Relaxed surfaces of SrRh2Bi2 (P4/nmm)

Miller indices refer to the conventional cell with roughly a = 4.8 Å, c = 10.8 Å. A slab's termination, or an adsorbate's site, needn't be the most stable one. Unless it was free, the lattice is the bulk crystal's, which may come from another functional.

A (100) slab (24 Bi, 24 Rh and 12 Sr atoms), relaxed in r2SCAN+rVV10 with the first 20 atoms held:
60
Lattice="4.6909 0 0 0 21.6047 0 0 0 27.1273" pbc="T T F"
Rh 1.173 0 12.391
Bi 3.518 1.368 12.391
Rh 3.518 4.029 12.391
Bi 1.173 5.401 12.391
Sr 3.518 8.154 12.391
Rh 1.173 10.802 12.391
Bi 3.518 12.171 12.391
Rh 3.518 14.831 12.391
Bi 1.173 16.204 12.391
Sr 3.518 18.956 12.391
Rh 3.518 0 14.736
Sr 1.173 2.648 14.736
Bi 3.518 5.401 14.736
Rh 1.173 6.774 14.736
Bi 1.173 9.434 14.736
Rh 3.518 10.802 14.736
Sr 1.173 13.451 14.736
Bi 3.518 16.204 14.736
Rh 1.173 17.576 14.736
Bi 1.173 20.236 14.736
Bi 1.173 5.15 7.368
Bi 1.173 15.953 7.368
Bi 3.518 1.077 7.586
Bi 3.518 11.879 7.586
Rh 3.518 3.812 7.728
Rh 3.518 14.614 7.728
Sr 3.518 8.184 7.917
Sr 3.518 18.986 7.917
Rh 1.173 0.037 8.292
Rh 1.173 10.84 8.292
Rh 1.173 6.571 9.787
Rh 1.173 17.373 9.787
Bi 3.518 5.262 9.941
Bi 3.518 16.065 9.941
Sr 1.173 2.572 9.974
Sr 1.173 13.374 9.974
Rh 3.518 10.672 10.141
Rh 3.518 21.475 10.141
Bi 1.173 9.213 10.272
Bi 1.173 20.015 10.272
Bi 3.518 1.589 16.856
Bi 3.518 12.392 16.856
Rh 1.173 0.13 16.987
Rh 1.173 10.932 16.987
Bi 1.173 5.54 17.187
Sr 3.518 8.23 17.153
Bi 1.173 16.342 17.187
Sr 3.518 19.033 17.153
Rh 3.518 4.232 17.34
Rh 3.518 15.034 17.34
Rh 3.518 10.765 18.835
Rh 3.518 21.567 18.835
Sr 1.173 2.618 19.21
Sr 1.173 13.421 19.21
Rh 1.173 6.991 19.399
Rh 1.173 17.793 19.399
Bi 1.173 9.725 19.541
Bi 1.173 20.528 19.541
Bi 3.518 5.652 19.76
Bi 3.518 16.455 19.76

A (101) slab (24 Bi, 24 Rh and 12 Sr atoms), relaxed in r2SCAN+rVV10 with the first 24 atoms held:
60
Lattice="4.6909 0 0 0 23.5538 0 0 0 28.3499" pbc="T T F"
Sr 1.173 5.144 12.044
Sr 3.518 10.936 12.003
Sr 1.173 16.921 12.044
Sr 3.518 22.713 12.003
Bi 1.173 1.684 13.099
Rh 3.518 7.573 13.099
Bi 1.173 13.461 13.099
Rh 3.518 19.35 13.099
Rh 3.518 2.943 13.646
Bi 1.173 8.828 13.644
Rh 3.518 14.72 13.646
Bi 1.173 20.605 13.644
Bi 3.518 5.383 14.706
Rh 1.173 11.268 14.704
Bi 3.518 17.16 14.706
Rh 1.173 23.045 14.704
Bi 3.518 0.75 15.251
Rh 1.173 6.639 15.251
Bi 3.518 12.527 15.251
Rh 1.173 18.416 15.251
Sr 1.173 3.275 16.347
Sr 3.518 9.068 16.305
Sr 1.173 15.052 16.347
Sr 3.518 20.845 16.305
Sr 3.518 1.227 8.08
Sr 1.173 7.255 8.117
Bi 1.173 3.747 8.263
Bi 1.173 15.406 8.705
Rh 3.518 4.834 9.065
Bi 1.173 10.648 9.24
Bi 1.173 22.606 9.327
Rh 3.518 9.357 9.397
Rh 3.518 21.426 9.433
Rh 3.518 16.557 9.473
Rh 1.173 1.676 10.265
Rh 1.173 13.141 10.349
Bi 3.518 19.031 10.418
Bi 3.518 7.037 10.536
Bi 3.518 2.852 10.924
Bi 3.518 14.339 10.88
Rh 1.173 8.433 10.996
Rh 1.173 20.327 11
Rh 3.518 17.439 17.35
Rh 3.518 5.778 17.353
Bi 1.173 11.36 17.425
Bi 1.173 23.427 17.47
Bi 1.173 7.175 17.814
Bi 1.173 18.735 17.931
Rh 3.518 1.07 18.001
Rh 3.518 12.536 18.085
Rh 1.173 16.34 18.917
Rh 1.173 21.209 18.877
Rh 1.173 4.855 18.953
Bi 3.518 15.16 19.023
Bi 3.518 3.563 19.11
Rh 1.173 9.378 19.285
Bi 3.518 22.359 19.645
Bi 3.518 10.464 20.087
Sr 3.518 6.956 20.233
Sr 1.173 12.984 20.27

A (103) slab (32 Bi, 32 Rh and 16 Sr atoms), relaxed in r2SCAN+rVV10 with the first 40 atoms held:
80
Lattice="4.6909 0 0 0 35.4815 0 0 0 25.3971" pbc="T T F"
Rh 3.518 5.647 10.556
Bi 1.173 14.518 10.556
Rh 3.518 23.388 10.556
Bi 1.173 32.258 10.556
Bi 3.518 2.953 10.899
Rh 1.173 11.821 10.896
Bi 3.518 20.694 10.899
Rh 1.173 29.562 10.896
Sr 3.518 9.12 11.229
Sr 3.518 26.861 11.229
Sr 1.173 0.314 11.312
Sr 1.173 18.054 11.312
Bi 1.173 6.481 11.642
Rh 3.518 15.353 11.645
Bi 1.173 24.221 11.642
Rh 3.518 33.094 11.645
Rh 1.173 3.787 11.984
Bi 3.518 12.657 11.984
Rh 1.173 21.527 11.984
Bi 3.518 30.398 11.984
Rh 3.518 1.926 13.413
Bi 1.173 10.797 13.413
Rh 3.518 19.667 13.413
Bi 1.173 28.537 13.413
Rh 1.173 8.1 13.752
Bi 3.518 16.973 13.755
Rh 1.173 25.841 13.752
Bi 3.518 34.714 13.755
Sr 3.518 5.399 14.085
Sr 3.518 23.14 14.085
Sr 1.173 14.333 14.168
Sr 1.173 32.074 14.168
Bi 1.173 2.759 14.498
Rh 3.518 11.632 14.501
Bi 1.173 20.5 14.498
Rh 3.518 29.373 14.501
Rh 1.173 0.066 14.841
Bi 3.518 8.936 14.841
Rh 1.173 17.806 14.841
Bi 3.518 26.677 14.841
Bi 1.173 0.719 7.498
Bi 1.173 18.46 7.498
Bi 3.518 6.52 8
Bi 3.518 24.261 8
Rh 1.173 15.804 8.211
Rh 1.173 33.545 8.211
Rh 3.518 9.078 8.312
Rh 3.518 26.818 8.312
Sr 1.173 3.983 8.603
Sr 3.518 12.889 8.554
Sr 1.173 21.723 8.603
Sr 3.518 30.63 8.554
Rh 3.518 1.445 8.723
Bi 1.173 10.179 8.723
Rh 3.518 19.186 8.723
Bi 1.173 27.92 8.723
Rh 1.173 7.352 9.137
Bi 3.518 16.532 9.138
Rh 1.173 25.093 9.137
Bi 3.518 34.273 9.138
Bi 1.173 6.921 16.259
Rh 3.518 16.102 16.26
Bi 1.173 24.662 16.259
Rh 3.518 33.843 16.26
Rh 1.173 4.268 16.674
Bi 3.518 13.275 16.675
Rh 1.173 22.008 16.674
Bi 3.518 31.015 16.675
Sr 3.518 1.73 16.794
Sr 1.173 10.565 16.843
Sr 3.518 19.471 16.794
Sr 1.173 28.306 16.843
Rh 1.173 14.376 17.085
Rh 1.173 32.117 17.085
Rh 3.518 7.649 17.186
Rh 3.518 25.39 17.186
Bi 1.173 16.934 17.397
Bi 1.173 34.675 17.397
Bi 3.518 4.994 17.899
Bi 3.518 22.734 17.899

A (102) slab (24 Bi, 24 Rh and 12 Sr atoms), relaxed in r2SCAN+rVV10 with the first 24 atoms held:
60
Lattice="4.6909 0 0 0 28.6154 0 0 0 27.7958" pbc="T T F"
Rh 1.173 2.273 12.112
Rh 3.518 5.883 12.142
Rh 1.173 16.58 12.112
Rh 3.518 20.191 12.142
Bi 3.518 3.309 13.012
Rh 3.518 10.463 13.012
Sr 3.518 14 12.978
Bi 3.518 17.617 13.012
Rh 3.518 24.77 13.012
Sr 3.518 28.308 12.978
Bi 3.518 7.892 13.886
Bi 1.173 11.496 13.91
Bi 3.518 22.199 13.886
Bi 1.173 25.804 13.91
Bi 1.173 1.771 14.783
Sr 1.173 5.387 14.818
Rh 1.173 8.925 14.783
Bi 1.173 16.079 14.783
Sr 1.173 19.695 14.818
Rh 1.173 23.232 14.783
Rh 3.518 2.807 15.683
Rh 1.173 13.504 15.654
Rh 3.518 17.115 15.683
Rh 1.173 27.812 15.654
Bi 1.173 22.559 7.356
Sr 1.173 26.003 8.146
Rh 3.518 23.486 8.336
Rh 1.173 20.135 8.661
Bi 3.518 20.977 9.453
Sr 3.518 17.19 9.633
Rh 3.518 27.602 10.013
Rh 3.518 13.354 10.152
Bi 1.173 0.269 10.257
Bi 3.518 10.772 10.327
Bi 1.173 14.524 10.317
Bi 3.518 25.057 10.431
Bi 1.173 4.896 11.103
Bi 1.173 19.197 11.193
Rh 1.173 11.832 11.288
Sr 1.173 22.71 11.309
Rh 1.173 26.249 11.268
Sr 1.173 8.378 11.412
Sr 3.518 11.009 16.384
Rh 3.518 7.555 16.508
Rh 3.518 21.754 16.528
Sr 3.518 25.293 16.486
Bi 3.518 0.191 16.602
Bi 3.518 14.491 16.693
Bi 1.173 22.946 17.364
Bi 3.518 4.863 17.479
Bi 1.173 8.615 17.469
Bi 3.518 19.119 17.539
Rh 1.173 6.034 17.644
Rh 1.173 20.401 17.783
Sr 1.173 2.197 18.163
Bi 1.173 27.026 18.343
Rh 3.518 27.868 19.135
Rh 1.173 24.517 19.459
Sr 3.518 22 19.65
Bi 3.518 25.444 20.44
